Crystal record: MgCdH2O2F2 (Pm)

This crystal was modelled from CaHOF (Pmn21; itself a constructed crystal) by replacing 50% of the Ca by Cd in an ordered pattern, then replacing Ca by Mg.

How was it computed?
We optimised the atoms and lattice with plane-wave r2SCAN in our DFT code, keeping the symmetry. We then ran the hybrid HSE06 (VASP) on the result. For comparison we relaxed it with PBEsol (our DFT code).

Computing times, on virtual CPUs of a shared AMD EPYC server
Method | k-points | One run
r2SCAN (our DFT code) | 8×5×6 | 49 s on 1 CPU
PBEsol (our DFT code) | 8×5×6 | 27 s on 1 CPU
r2SCAN+D3(BJ)-ATM (our DFT code) | 8×5×6 | 22 s on 1 CPU
mTASK (VASP) | 8×5×6 | not given
LC-ωPBE (VASP) | 4×3×3 | not given
HSE06 (VASP) | 4×3×3 | not given
HSE06+BSE (VASP) | 8×5×6 | not given
One run is the wall time to compute the 8-atom cell from scratch, at fixed geometry with those k-points, plus any analysis of its bands, orbitals and charges, which differs between methods. The time of a method with +BSE in its name includes its semilocal bands and screening, but not the run whose gap it borrows.

Where are the atoms?
data_MgCdH2O2F2
_symmetry_space_group_name_H-M 'Pm'
_symmetry_Int_Tables_number 6
_cell_length_a 4.74
_cell_length_b 3.217
_cell_length_c 5.289
_cell_angle_alpha 90
_cell_angle_beta 90.47
_cell_angle_gamma 90
loop_
_atom_site_label
_atom_site_fract_x
_atom_site_fract_y
_atom_site_fract_z
H1 0.9182 0 0.2314
H2 0.4435 0.5 0.7805
O1 0.7507 0 0.1244
O2 0.2911 0.5 0.9024
F1 0.2668 0 0.3842
F2 0.73 0.5 0.5688
Cd1 0.0016 0 0.7679
Mg1 0.5037 0.5 0.2402

What does the calculation predict?
Property | Method and value
Band gap (eV) | r2SCAN gives 3.53, HSE06 gives 4.72, PBEsol gives 2.78
Formation energy (eV/atom) | r2SCAN gives −2.137, PBEsol gives −1.991
Volume per atom (Å³) | r2SCAN gives 10.08, PBEsol gives 10.04
Mean static permittivity | r2SCAN gives 7.0, PBEsol gives 7.6
Bulk modulus (GPa) | PBEsol gives 89
Harmonic-mean electron mass (m_e) | r2SCAN gives 0.453, PBEsol gives 0.428

In r2SCAN the gap is indirect; the valence edge is mainly O p. LC-ωPBE typically makes a semiconductor's gap 4.5 eV too wide. The hybrid LC-ωPBE in the program VASP disagrees on the band gap, giving 10.44 eV. Excitons were added by the Bethe-Salpeter equation (HSE06+BSE, in VASP), on r2SCAN bands moved rigidly to the gap of HSE06. In tests, such excitons' binding energies lay 10 to 90% above those of published calculations. The ions are held still. In a polar crystal their screening weakens the real binding, at times severalfold if it is well under 1 eV. The equation's k-mesh and limited bands can put its refractive index 5% off, or 10% near the absorption edge. HSE06's gap is often 1 to 3 eV too narrow in a wide-gap crystal, and about 1 eV in a thin film, which puts the excitons too low by as much, and an index up to 15% too high. In HSE06+BSE, the lowest direct exciton's binding energy is 1.10 eV, the lowest bright exciton's energy is 3.69 eV and the mean refractive index at 589 nm is 1.66. The binding energy counts from the smallest direct gap, and that exciton is bright.

What is known of its stability?
At 0 K, r2SCAN finds no imaginary vibration at the zone centre.